Relaxed crystal structures

KBaAsO4 (Pnma), relaxed in r2SCAN:
{"group": "Pnma", "cell": {"a": 7.787, "b": 5.875, "c": 10.334}, "sites": [["K", "4c", 0.1635, 0.25, 0.0796], ["Ba", "4c", 0.4947, 0.25, 0.8021], ["As", "4c", 0.229, 0.25, 0.4184], ["O", "4c", 0.0116, 0.25, 0.4224], ["O", "4c", 0.3087, 0.25, 0.5716], ["O", "8d", 0.2022, 0.5131, 0.8413]]}

Ba2TiO4 (P21/c), relaxed in PBEsol:
{"group": "P2_1/c", "cell": {"a": 6.104, "b": 7.613, "c": 11.739, "beta": 117.28}, "sites": [["Ba", "4e", 0.0233, -0.0017, 0.3008], ["Ba", "4e", 0.3043, 0.1589, 0.0732], ["Ti", "4e", 0.3445, 0.7196, 0.0832], ["O", "4e", 0.1402, 0.6746, 0.637], ["O", "4e", 0.2636, 0.6805, 0.4276], ["O", "4e", 0.2754, 0.0104, 0.564], ["O", "4e", 0.3308, 0.2429, 0.8089]]}

Ba2PbO4 (I4/mmm), relaxed in r2SCAN:
{"group": "I4/mmm", "cell": {"a": 4.328, "c": 13.273}, "sites": [["Ba", "4e", 0, 0, 0.3555], ["Pb", "2a", 0, 0, 0], ["O", "4c", 0, 0.5, 0], ["O", "4e", 0, 0, 0.1625]]}

Ba2InO3F (P4/nmm), relaxed in r2SCAN:
{"group": "P4/nmm", "origin": 2, "cell": {"a": 4.178, "c": 13.923}, "sites": [["Ba", "2c", 0.25, 0.25, 0.1021], ["Ba", "2c", 0.25, 0.25, 0.3801], ["In", "2c", 0.25, 0.25, 0.7663], ["O", "2c", 0.25, 0.25, 0.9179], ["O", "4f", 0.75, 0.25, 0.2591], ["F", "2c", 0.25, 0.25, 0.5743]]}

Ba2InO3Br (P4/nmm), relaxed in r2SCAN:
{"group": "P4/nmm", "origin": 2, "cell": {"a": 4.26, "c": 15.612}, "sites": [["Ba", "2c", 0.25, 0.25, 0.0912], ["Ba", "2c", 0.25, 0.25, 0.3374], ["In", "2c", 0.25, 0.25, 0.7947], ["O", "2c", 0.25, 0.25, 0.9284], ["O", "4f", 0.75, 0.25, 0.2277], ["Br", "2c", 0.25, 0.25, 0.5779]]}
